Relaxed structures: Pm-3m TiRu(100) on Fm-3m K2PtCl6(100)

5 cells of TiRu(100) on 1 of K2PtCl6(100), with [02-1] along [011]; the film is strained by −0.3% and −0.3% in the plane and +0.2% along its normal. The learned potential PET-MAD placed the film on the substrate, for up to three pairs of terminations. DFT then relaxed up to 6 Å on each side of the interface, with the rest of the substrate held and the rest of the film rigid, and the same atoms of each slab alone.

The interface (24 Cl, 8 K, 4 Pt, 20 Ru and 20 Ti atoms), relaxed in r2SCAN+rVV10:
76
Lattice="6.8319 0 0 0 6.8319 0 0 0 44.8" pbc="T T F"
Cl 3.388 3.41 6.54
K 3.358 6.827 7.001
Cl 5.075 1.769 8.905
Pt 3.417 3.411 8.893
Cl 1.751 5.043 8.944
Cl 5.064 5.064 8.906
Cl 1.765 1.764 8.954
Cl 3.441 3.414 11.219
K 0.003 3.412 11.324
K 3.419 6.827 11.402
Cl 6.825 6.83 11.449
Pt 0 0 13.781
Cl 1.645 1.645 13.781
Cl 5.187 1.645 13.781
Cl 1.645 5.187 13.781
Cl 5.187 5.187 13.781
Cl 0 0 16.108
K 3.416 0 16.197
K 0 3.416 16.197
Cl 3.416 3.416 16.285
Cl 1.771 1.771 18.612
Cl 5.061 1.771 18.612
Pt 3.416 3.416 18.612
Cl 1.771 5.061 18.612
Cl 5.061 5.061 18.612
K 3.278 0.082 20.765
K 6.801 3.628 20.814
Cl 3.45 3.335 20.999
Cl 5.276 5.701 22.71
Cl 1.757 5.302 22.922
Cl 0.771 1.616 22.959
K 3.563 3.27 24.25
Pt 0.214 6.509 24.202
Cl 5.454 0.916 25.458
Cl 6.668 4.504 25.461
Cl 1.999 0.451 25.809
Ru 5.459 0.544 27.796
Ru 1.365 1.805 27.772
Ru 4.07 3.258 27.849
Ru 6.796 4.628 27.804
Ru 2.658 6.025 27.792
Ti 3.4 1.2 29.097
Ti 6.118 2.565 29.09
Ti 2.009 3.919 29.065
Ti 4.753 5.309 29.074
Ti 0.658 6.668 29.124
Ru 5.439 0.513 30.745
Ru 1.337 1.892 30.734
Ru 4.072 3.248 30.744
Ru 6.805 4.613 30.746
Ru 2.713 5.976 30.739
Ti 3.391 1.199 32.18
Ti 6.123 2.565 32.177
Ti 2.022 3.932 32.174
Ti 4.757 5.298 32.175
Ti 0.659 6.662 32.187
Ru 5.44 0.515 33.765
Ru 1.341 1.881 33.765
Ru 4.074 3.248 33.765
Ru 6.807 4.614 33.765
Ru 2.708 5.981 33.765
Ti 3.39 1.2 35.277
Ti 6.123 2.566 35.277
Ti 2.023 3.933 35.277
Ti 4.756 5.299 35.277
Ti 0.657 6.666 35.277
Ru 5.439 0.512 36.864
Ru 1.34 1.878 36.864
Ru 4.073 3.245 36.864
Ru 6.806 4.611 36.864
Ru 2.707 5.977 36.864
Ti 3.39 1.2 38.285
Ti 6.123 2.566 38.285
Ti 2.024 3.933 38.285
Ti 4.756 5.299 38.285
Ti 0.657 6.665 38.285

The slab of Fm-3m K2PtCl6(100) alone (24 Cl, 8 K and 4 Pt atoms), relaxed in r2SCAN+rVV10:
36
Lattice="6.8319 0 0 0 6.8319 0 0 0 33.6" pbc="T T F"
Cl 3.388 3.41 7.143
K 3.358 6.827 7.604
Cl 5.075 1.769 9.507
Pt 3.417 3.411 9.496
Cl 1.751 5.043 9.547
Cl 5.064 5.064 9.509
Cl 1.765 1.764 9.556
Cl 3.441 3.414 11.821
K 0.003 3.412 11.927
K 3.419 6.827 12.005
Cl 6.825 6.83 12.052
Pt 0 0 14.384
Cl 1.645 1.645 14.384
Cl 5.187 1.645 14.384
Cl 1.645 5.187 14.384
Cl 5.187 5.187 14.384
Cl 0 0 16.711
K 3.416 0 16.799
K 0 3.416 16.799
Cl 3.416 3.416 16.888
Cl 1.771 1.771 19.215
Cl 5.061 1.771 19.215
Pt 3.416 3.416 19.215
Cl 1.771 5.061 19.215
Cl 5.061 5.061 19.215
Cl 3.414 3.416 21.54
K 6.83 3.417 21.602
K 3.413 0.001 21.679
Cl 0 0.006 21.769
Pt 6.827 0.004 24.094
Cl 1.643 1.65 24.061
Cl 5.174 1.646 24.056
Cl 1.648 5.195 24.058
Cl 5.179 5.189 24.051
K 6.825 3.422 25.981
Cl 6.824 0.001 26.436

The strained slab of Pm-3m TiRu(100) alone (20 Ru and 20 Ti atoms), relaxed in r2SCAN+rVV10:
40
Lattice="6.8319 0 0 0 6.8319 0 0 0 24" pbc="T T F"
Ru 5.434 0.505 6.777
Ru 1.334 1.872 6.777
Ru 4.067 3.238 6.777
Ru 6.8 4.605 6.777
Ru 2.701 5.971 6.777
Ti 3.383 1.188 8.017
Ti 6.116 2.554 8.017
Ti 2.017 3.921 8.017
Ti 4.749 5.287 8.017
Ti 0.65 6.654 8.017
Ru 5.433 0.505 9.681
Ru 1.334 1.872 9.681
Ru 4.067 3.238 9.681
Ru 6.799 4.604 9.681
Ru 2.7 5.971 9.681
Ti 3.383 1.189 11.109
Ti 6.116 2.555 11.109
Ti 2.017 3.922 11.109
Ti 4.75 5.288 11.109
Ti 0.651 6.654 11.109
Ru 5.433 0.505 12.696
Ru 1.334 1.872 12.696
Ru 4.067 3.238 12.696
Ru 6.8 4.604 12.696
Ru 2.7 5.971 12.696
Ti 3.383 1.19 14.207
Ti 6.115 2.557 14.207
Ti 2.016 3.923 14.207
Ti 4.749 5.289 14.207
Ti 0.65 6.656 14.207
Ru 5.432 0.502 15.794
Ru 1.333 1.869 15.794
Ru 4.066 3.235 15.794
Ru 6.798 4.601 15.794
Ru 2.699 5.968 15.794
Ti 3.383 1.19 17.216
Ti 6.116 2.557 17.216
Ti 2.017 3.923 17.216
Ti 4.749 5.289 17.216
Ti 0.65 6.656 17.216

The interface (24 Cl, 8 K, 4 Pt, 20 Ru and 20 Ti atoms), relaxed in r2SCAN+rVV10:
76
Lattice="6.8319 0 0 0 6.8319 0 0 0 46.08" pbc="T T F"
Cl 3.388 3.41 6.947
K 3.358 6.827 7.408
Cl 5.075 1.769 9.311
Pt 3.417 3.411 9.3
Cl 5.064 5.064 9.313
Cl 1.765 1.764 9.36
Cl 1.751 5.043 9.351
Cl 3.441 3.414 11.625
K 0.003 3.412 11.731
K 3.419 6.827 11.809
Cl 6.825 6.83 11.855
Pt 0 0 14.188
Cl 1.645 1.645 14.188
Cl 5.187 1.645 14.188
Cl 1.645 5.187 14.188
Cl 5.187 5.187 14.188
Cl 0 0 16.515
K 3.416 0 16.603
K 0 3.416 16.603
Cl 3.416 3.416 16.692
Cl 1.771 1.771 19.019
Cl 5.061 1.771 19.019
Pt 3.416 3.416 19.019
Cl 1.771 5.061 19.019
Cl 5.061 5.061 19.019
K 0.012 3.418 21.321
K 3.452 0.001 21.421
Cl 3.384 3.421 21.35
Cl 0.207 6.825 21.451
Cl 5.173 1.616 23.737
Cl 5.164 5.252 23.774
Pt 0.025 0.018 23.897
Cl 1.703 1.62 24.117
Cl 1.7 5.253 24.148
K 6.653 3.423 25.458
Cl 6.577 0.02 26.637
Ti 6.012 1.282 28.617
Ti 0.375 5.631 28.61
Ti 3.19 0.039 28.771
Ti 1.788 2.846 28.802
Ti 4.593 4.068 28.805
Ru 3.865 2.085 30.137
Ru 6.607 3.456 30.143
Ru 2.515 4.827 30.138
Ru 1.162 0.725 30.151
Ru 5.217 6.187 30.153
Ti 0.464 5.502 31.75
Ti 3.189 0.041 31.789
Ti 5.917 1.41 31.75
Ti 1.821 2.768 31.786
Ti 4.558 4.145 31.787
Ru 1.139 0.726 33.233
Ru 3.875 2.091 33.234
Ru 6.607 3.457 33.233
Ru 2.506 4.823 33.234
Ru 5.243 6.188 33.233
Ti 3.191 0.041 34.83
Ti 5.923 1.408 34.83
Ti 1.824 2.774 34.83
Ti 4.557 4.14 34.83
Ti 0.458 5.507 34.83
Ru 1.143 0.724 36.294
Ru 3.876 2.09 36.294
Ru 6.608 3.457 36.294
Ru 2.509 4.823 36.294
Ru 5.242 6.189 36.294
Ti 3.191 0.039 37.942
Ti 5.923 1.405 37.942
Ti 1.824 2.771 37.942
Ti 4.557 4.138 37.942
Ti 0.458 5.504 37.942
Ru 1.144 0.724 39.177
Ru 3.877 2.091 39.177
Ru 6.61 3.457 39.177
Ru 2.51 4.823 39.177
Ru 5.243 6.19 39.177

The strained slab of Pm-3m TiRu(100) alone (20 Ru and 20 Ti atoms), relaxed in r2SCAN+rVV10:
40
Lattice="6.8319 0 0 0 6.8319 0 0 0 24" pbc="T T F"
Ti 3.195 0.047 6.785
Ti 5.928 1.414 6.785
Ti 1.829 2.78 6.785
Ti 4.561 4.147 6.785
Ti 0.462 5.513 6.785
Ru 1.145 0.731 8.171
Ru 3.878 2.097 8.171
Ru 6.611 3.463 8.171
Ru 2.512 4.83 8.171
Ru 5.245 6.196 8.171
Ti 3.195 0.048 9.812
Ti 5.928 1.414 9.812
Ti 1.829 2.78 9.812
Ti 4.561 4.147 9.812
Ti 0.462 5.513 9.812
Ru 1.145 0.731 11.269
Ru 3.878 2.097 11.269
Ru 6.611 3.464 11.269
Ru 2.512 4.83 11.269
Ru 5.245 6.196 11.269
Ti 3.195 0.048 12.867
Ti 5.928 1.414 12.867
Ti 1.828 2.78 12.867
Ti 4.561 4.147 12.867
Ti 0.462 5.513 12.867
Ru 1.147 0.73 14.33
Ru 3.88 2.097 14.33
Ru 6.613 3.463 14.33
Ru 2.513 4.83 14.33
Ru 5.246 6.196 14.33
Ti 3.195 0.045 15.978
Ti 5.928 1.411 15.978
Ti 1.828 2.778 15.978
Ti 4.561 4.144 15.978
Ti 0.462 5.511 15.978
Ru 1.148 0.731 17.213
Ru 3.881 2.097 17.213
Ru 6.614 3.463 17.213
Ru 2.515 4.83 17.213
Ru 5.247 6.196 17.213
